Relaxed structures from a DFT study of Si substituting for Al at the coincidence interface of RhAl(110) with O-terminated α-quartz SiO2(0001)

They can include metastable forms and reference structures, such as a clean host or a free molecule. Learned potentials proposed many of the starting structures, and made any amorphous part.

A slab (Al60O72Rh61Si31, net moment 0.1 μB), relaxed in r2SCAN with the first 38 atoms held:
224
Lattice="0 8.4245 0 -14.8926 0 0 0 0 36.87" pbc="T T F"
Si -5.125 2.963 15.341
Si -7.641 7.001 15.289
Si -2.621 7.114 15.312
Si -10.2 2.523 15.372
Si -0.187 2.791 15.373
Si -12.622 6.789 15.406
O -1.437 8.027 15.895
O -3.936 3.695 16.121
O -11.61 2.44 16.175
O -14.025 6.661 16.205
O -8.972 6.839 16.205
O -6.437 7.47 16.239
O -1.427 2.673 16.416
O -6.325 2.757 16.416
O -9.073 2.814 16.507
O -14.063 3.468 16.507
O -3.625 6.866 16.564
O -11.574 7.216 16.624
Al -0.347 7.653 17.193
Al -12.498 3.417 17.413
Al -9.851 7.687 17.483
Al -3.614 3.521 17.828
Al -6.742 3.625 17.899
Al -0.682 3.595 17.859
Al -6.664 7.776 17.946
Al -9.608 3.59 18.023
Al -3.731 7.873 18.018
Rh -2.101 1.332 18.122
Al -12.581 7.77 18.12
Rh -14.122 1.272 18.214
Rh -8.294 1.284 18.189
Rh -11.154 1.368 18.217
Rh -5.258 1.433 18.183
Rh -11.219 5.459 18.215
Rh -14.065 5.607 18.196
Rh -8.239 5.644 18.19
Rh -5.18 5.597 18.221
Rh -2.212 5.625 18.195
O -2.747 1.033 6.5
O -8.438 1.501 6.646
O -6.14 5.405 6.626
O -11.154 5.582 6.607
O -4.1 1.056 6.682
O -13.623 1.513 6.816
O -1.945 4.702 6.779
O -10.155 6.41 7.568
O -5.236 6.351 7.57
O -12.613 2.353 7.749
O -7.536 2.224 7.771
Si -8.526 0.997 8.181
Si -3.429 1.279 8.245
Si -6.111 5.148 8.222
Si -11.076 5.219 8.18
Si -2.044 4.264 8.332
Si -13.467 1.123 8.382
O -2.779 2.787 8.407
O -10.401 3.881 8.716
O -7.963 8.016 8.658
O -12.765 8.184 8.82
O -2.747 8.321 8.809
O -5.372 3.909 8.882
O -9.788 1.351 9.119
O -0.624 3.973 9.095
O -2.64 5.586 9.111
O -4.755 1.387 9.22
O -7.347 5.526 9.181
O -12.265 5.623 9.19
O -14.658 1.446 9.415
Si -10.3 2.715 9.815
Si -7.878 6.906 9.821
Si -2.874 7.041 9.808
Si -12.751 6.986 9.907
Si -5.293 2.707 9.956
Si -0.333 2.789 10.14
O -11.738 2.402 10.497
O -9.327 6.581 10.476
O -14.214 6.782 10.521
O -4.343 6.965 10.496
O -6.757 2.419 10.594
O -1.68 2.393 10.93
O -9.271 3.176 10.969
O -1.808 7.322 11.015
O -6.887 7.451 10.973
O -4.26 3.162 11.121
O -11.75 7.338 11.13
O -14.117 3.273 11.211
Si -5.421 7.315 11.644
Si -12.655 2.884 11.743
Si -7.829 2.985 11.664
Si -10.259 7.104 11.69
Si -0.36 7.159 11.691
Si -2.863 2.932 11.886
O -9.689 0.086 12.223
O -7.355 4.411 12.238
O -5.077 0.289 12.391
O -12.022 4.199 12.415
O -14.748 0.05 12.514
O -2.445 4.348 12.541
O -12.723 1.698 12.84
O -0.383 5.97 12.783
O -5.463 6.132 12.752
O -7.978 1.952 12.9
O -10.267 6.045 12.927
O -3.006 1.811 13.031
Si -8.833 0.705 13.44
Si -6.4 4.995 13.406
Si -13.698 0.651 13.59
Si -4.081 0.746 13.584
Si -11.129 4.848 13.581
Si -1.36 4.96 13.558
O -5.506 3.806 14.016
O -0.426 3.775 14.144
O -3.324 7.84 14.069
O -7.843 8.046 14.074
O -10.203 3.737 14.289
O -12.767 7.931 14.273
O -9.878 1.15 14.602
O -7.311 5.573 14.606
O -12.121 5.423 14.739
O -14.468 1.421 14.796
O -4.812 1.446 14.835
O -2.077 5.683 14.799
Al -0.719 1.443 20.143
Al -6.705 1.459 20.132
Al -3.685 1.471 20.081
Rh -2.2 3.542 20.119
Rh -14.128 3.568 20.135
Al -6.682 5.681 20.122
Al -3.691 5.668 20.149
Al -0.729 5.674 20.113
Al -9.66 1.449 20.169
Al -12.639 1.462 20.166
Rh -11.143 3.545 20.184
Rh -8.148 3.574 20.156
Rh -5.183 3.569 20.158
Al -12.633 5.65 20.188
Al -9.666 5.677 20.158
Rh -14.137 7.744 20.19
Rh -11.119 7.767 20.183
Rh -8.162 7.779 20.182
Rh -5.185 7.797 20.161
Rh -2.221 7.801 20.173
Al -12.64 3.561 22.224
Al -9.662 3.566 22.222
Al -6.658 3.571 22.224
Al -3.695 3.566 22.212
Al -0.713 3.566 22.199
Rh -2.207 5.667 22.25
Al -12.637 7.777 22.216
Al -9.638 7.781 22.241
Al -6.682 7.788 22.219
Al -3.688 7.792 22.217
Al -0.729 7.778 22.231
Rh -14.123 1.458 22.258
Rh -11.146 1.46 22.287
Rh -8.164 1.481 22.27
Rh -5.181 1.466 22.258
Rh -2.211 1.481 22.265
Rh -14.131 5.672 22.27
Rh -11.141 5.676 22.275
Rh -8.158 5.672 22.267
Rh -5.186 5.691 22.261
Rh -14.12 3.575 24.338
Rh -8.166 3.575 24.342
Rh -5.187 3.58 24.344
Rh -2.205 3.583 24.345
Al -12.637 5.679 24.349
Al -3.696 5.678 24.348
Rh -14.12 7.786 24.337
Rh -11.141 7.786 24.346
Rh -8.159 7.795 24.345
Rh -2.213 7.785 24.342
Al -12.641 1.468 24.376
Al -9.66 1.471 24.367
Al -6.667 1.473 24.359
Al -3.692 1.476 24.37
Al -0.717 1.469 24.35
Rh -11.145 3.577 24.35
Al -9.647 5.679 24.352
Al -6.678 5.682 24.35
Al -0.72 5.68 24.357
Rh -5.191 7.79 24.355
Rh -14.127 1.454 26.426
Rh -11.144 1.472 26.448
Rh -8.167 1.469 26.432
Rh -5.193 1.502 26.441
Rh -2.185 1.477 26.428
Rh -14.104 5.695 26.401
Rh -11.125 5.678 26.417
Rh -8.18 5.685 26.419
Rh -5.201 5.655 26.42
Rh -2.216 5.674 26.416
Al -12.632 3.575 26.486
Al -9.653 3.564 26.457
Al -6.714 3.578 26.476
Al -3.696 3.572 26.484
Al -0.689 3.562 26.474
Al -12.604 7.791 26.465
Al -9.655 7.799 26.454
Al -6.686 7.788 26.488
Al -3.723 7.796 26.456
Al -0.71 7.803 26.476
Rh -11.096 3.616 28.473
Rh -8.21 3.631 28.478
Rh -14.108 3.666 28.466
Rh -2.221 3.659 28.526
Si -9.667 5.677 28.546
Rh -14.086 7.691 28.477
Rh -11.094 7.734 28.468
Rh -8.213 7.731 28.473
Rh -2.208 7.699 28.469
Rh -5.217 7.804 28.465
Al -3.581 1.399 28.557
Al -12.735 1.474 28.634
Rh -5.216 3.557 28.555
Al -12.601 5.667 28.642
Al -6.677 5.691 28.649
Al -3.741 5.742 28.561
Al -0.699 5.667 28.603
Al -9.658 1.467 28.655
Al -6.734 1.46 28.655
Rh -0.668 1.5 28.841
Al -0.708 8.133 30.343
Al -3.693 3.571 30.369

A slab (Al60O72Rh61Si31, net moment 1.9 μB), relaxed in r2SCAN with the first 38 atoms held:
224
Lattice="0 8.4245 0 -14.8926 0 0 0 0 36.87" pbc="T T F"
Si -5.125 2.963 15.341
Si -7.641 7.001 15.289
Si -2.621 7.114 15.312
Si -10.2 2.523 15.372
Si -0.187 2.791 15.373
Si -12.622 6.789 15.406
O -1.437 8.027 15.895
O -3.936 3.695 16.121
O -11.61 2.44 16.175
O -14.025 6.661 16.205
O -8.972 6.839 16.205
O -6.437 7.47 16.239
O -1.427 2.673 16.416
O -6.325 2.757 16.416
O -9.073 2.814 16.507
O -14.063 3.468 16.507
O -3.625 6.866 16.564
O -11.574 7.216 16.624
Al -0.347 7.653 17.193
Al -12.498 3.417 17.413
Al -9.851 7.687 17.483
Al -3.614 3.521 17.828
Al -6.742 3.625 17.899
Al -0.682 3.595 17.859
Al -6.664 7.776 17.946
Al -9.608 3.59 18.023
Al -3.731 7.873 18.018
Rh -2.101 1.332 18.122
Al -12.581 7.77 18.12
Rh -14.122 1.272 18.214
Rh -8.294 1.284 18.189
Rh -11.154 1.368 18.217
Rh -5.258 1.433 18.183
Rh -11.219 5.459 18.215
Rh -14.065 5.607 18.196
Rh -8.239 5.644 18.19
Rh -5.18 5.597 18.221
Rh -2.212 5.625 18.195
O -2.747 1.033 6.5
O -8.438 1.501 6.646
O -6.14 5.405 6.626
O -11.154 5.582 6.607
O -4.1 1.056 6.682
O -13.623 1.513 6.816
O -1.945 4.702 6.779
O -10.155 6.41 7.568
O -5.236 6.351 7.57
O -12.613 2.353 7.749
O -7.536 2.224 7.771
Si -8.526 0.997 8.181
Si -3.429 1.279 8.245
Si -6.111 5.148 8.222
Si -11.076 5.219 8.18
Si -2.044 4.264 8.332
Si -13.467 1.123 8.382
O -2.779 2.787 8.407
O -10.401 3.881 8.716
O -7.963 8.016 8.658
O -12.765 8.184 8.82
O -2.747 8.321 8.809
O -5.372 3.909 8.882
O -9.788 1.351 9.119
O -0.624 3.973 9.095
O -2.64 5.586 9.111
O -4.755 1.387 9.22
O -7.347 5.526 9.181
O -12.265 5.623 9.19
O -14.658 1.446 9.415
Si -10.3 2.715 9.815
Si -7.878 6.906 9.821
Si -2.874 7.041 9.808
Si -12.751 6.986 9.907
Si -5.293 2.707 9.956
Si -0.333 2.789 10.14
O -11.738 2.402 10.497
O -9.327 6.581 10.476
O -14.214 6.782 10.521
O -4.343 6.965 10.496
O -6.757 2.419 10.594
O -1.68 2.393 10.93
O -9.271 3.176 10.969
O -1.808 7.322 11.015
O -6.887 7.451 10.973
O -4.26 3.162 11.121
O -11.75 7.338 11.13
O -14.117 3.273 11.211
Si -5.421 7.315 11.644
Si -12.655 2.884 11.743
Si -7.829 2.985 11.664
Si -10.259 7.104 11.69
Si -0.36 7.159 11.691
Si -2.863 2.932 11.886
O -9.689 0.086 12.223
O -7.355 4.411 12.238
O -5.077 0.289 12.391
O -12.022 4.199 12.415
O -14.748 0.05 12.514
O -2.445 4.348 12.541
O -12.723 1.698 12.84
O -0.383 5.97 12.783
O -5.463 6.132 12.752
O -7.978 1.952 12.9
O -10.267 6.045 12.927
O -3.006 1.811 13.031
Si -8.833 0.705 13.44
Si -6.4 4.995 13.406
Si -13.698 0.651 13.59
Si -4.081 0.746 13.584
Si -11.129 4.848 13.581
Si -1.36 4.96 13.558
O -5.506 3.806 14.016
O -0.426 3.775 14.144
O -3.324 7.84 14.069
O -7.843 8.046 14.074
O -10.203 3.737 14.289
O -12.767 7.931 14.273
O -9.878 1.15 14.602
O -7.311 5.573 14.606
O -12.121 5.423 14.739
O -14.468 1.421 14.796
O -4.812 1.446 14.835
O -2.077 5.683 14.799
Al -0.719 1.443 20.143
Al -6.705 1.459 20.132
Al -3.685 1.471 20.081
Rh -2.2 3.542 20.119
Rh -14.128 3.568 20.135
Al -6.682 5.681 20.122
Al -3.691 5.668 20.149
Al -0.729 5.674 20.113
Al -9.66 1.449 20.169
Al -12.639 1.462 20.166
Rh -11.143 3.545 20.184
Rh -8.148 3.574 20.156
Rh -5.183 3.569 20.158
Al -12.633 5.65 20.188
Al -9.666 5.677 20.158
Rh -14.137 7.744 20.19
Rh -11.119 7.767 20.183
Rh -8.162 7.779 20.182
Rh -5.185 7.797 20.161
Rh -2.221 7.801 20.173
Al -12.64 3.561 22.224
Al -9.662 3.566 22.222
Al -6.658 3.571 22.224
Al -3.695 3.566 22.212
Al -0.713 3.566 22.199
Rh -2.207 5.667 22.25
Al -12.637 7.777 22.216
Al -9.638 7.781 22.241
Al -6.682 7.788 22.219
Al -3.688 7.792 22.217
Al -0.729 7.778 22.231
Rh -14.123 1.458 22.258
Rh -11.146 1.46 22.287
Rh -8.164 1.481 22.27
Rh -5.181 1.466 22.258
Rh -2.211 1.481 22.265
Rh -14.131 5.672 22.27
Rh -11.141 5.676 22.275
Rh -8.158 5.672 22.267
Rh -5.186 5.691 22.261
Rh -14.12 3.575 24.338
Rh -8.166 3.575 24.342
Rh -5.187 3.58 24.344
Rh -2.205 3.583 24.345
Al -12.637 5.679 24.349
Al -3.696 5.678 24.348
Rh -14.12 7.786 24.337
Rh -11.141 7.786 24.346
Rh -8.159 7.795 24.345
Rh -2.213 7.785 24.342
Al -12.641 1.468 24.376
Al -9.66 1.471 24.367
Al -6.667 1.473 24.359
Al -3.692 1.476 24.37
Al -0.717 1.469 24.35
Rh -11.145 3.577 24.35
Al -9.647 5.679 24.352
Al -6.678 5.682 24.35
Al -0.72 5.68 24.357
Rh -5.191 7.79 24.355
Rh -14.127 1.454 26.426
Rh -11.144 1.472 26.448
Rh -8.167 1.469 26.432
Rh -5.193 1.502 26.441
Rh -2.185 1.477 26.428
Rh -14.104 5.695 26.401
Rh -11.125 5.678 26.417
Rh -8.18 5.685 26.419
Rh -5.201 5.655 26.42
Rh -2.216 5.674 26.416
Al -12.632 3.575 26.486
Al -9.653 3.564 26.457
Al -6.714 3.578 26.476
Al -3.696 3.572 26.484
Al -0.689 3.562 26.474
Al -12.604 7.791 26.465
Al -9.655 7.799 26.454
Al -6.686 7.788 26.488
Al -3.723 7.796 26.456
Al -0.71 7.803 26.476
Rh -11.096 3.616 28.473
Rh -8.21 3.631 28.478
Rh -14.108 3.666 28.466
Rh -2.221 3.659 28.526
Si -9.667 5.677 28.546
Rh -14.086 7.691 28.477
Rh -11.094 7.734 28.468
Rh -8.213 7.731 28.473
Rh -2.208 7.699 28.469
Rh -5.217 7.804 28.465
Al -3.581 1.399 28.557
Al -12.735 1.474 28.634
Rh -5.216 3.557 28.555
Al -12.601 5.667 28.642
Al -6.677 5.691 28.649
Al -3.741 5.742 28.561
Al -0.699 5.667 28.603
Al -9.658 1.467 28.655
Al -6.734 1.46 28.655
Rh -0.668 1.5 28.841
Al -0.708 8.133 30.343
Al -3.693 3.571 30.369
